Relaxed surfaces of Sn2GeF6 (P-1)

Miller indices refer to the conventional cell with roughly a = 7.2 Å, b = 7.4 Å, c = 7.4 Å, alpha = 84.5°, beta = 87.2°, gamma = 61.9°. A slab's termination, or an adsorbate's site, needn't be the most stable one. Unless it was free, the lattice is the bulk crystal's, which may come from another functional.

A (001) slab (24 F, 4 Ge and 8 Sn atoms), relaxed in r2SCAN:
36
Lattice="6.9922 0 0 3.357 6.3428 0 0 0 27.9538" pbc="T T F"
F 6.416 3.368 7.269
Ge 7.586 4.436 8.119
F 6.273 5.871 8.179
Sn 0.823 0.171 8.55
F 2.175 2.158 8.676
Sn 4.247 2.265 8.822
F 3.999 4.325 8.907
F 6.892 3.797 9.77
F 5.926 0.066 10.191
F 1.504 0.134 10.494
F 3.976 2.483 10.984
F 6.83 2.066 11.974
Sn 6.658 4.135 11.999
F 8.715 4.2 11.965
Sn 10.104 6.223 12.053
F 4.571 0.486 12.62
Ge 3.184 1.796 12.581
F 4.252 2.937 13.567
F 7.232 3.763 14.386
F 6.913 6.214 15.334
Ge 8.3 4.904 15.373
Sn 1.38 0.477 15.901
F 2.769 2.5 15.989
Sn 4.826 2.565 15.955
F 4.655 4.634 15.98
F 7.509 4.218 16.97
F 6.623 0.223 17.46
F 2.202 0.291 17.763
F 4.592 2.904 18.184
F 7.485 2.375 19.047
Sn 7.237 4.435 19.132
F 9.309 4.542 19.278
Sn 0.312 0.186 19.404
F 5.211 0.829 19.775
Ge 3.899 2.264 19.835
F 5.069 3.332 20.685
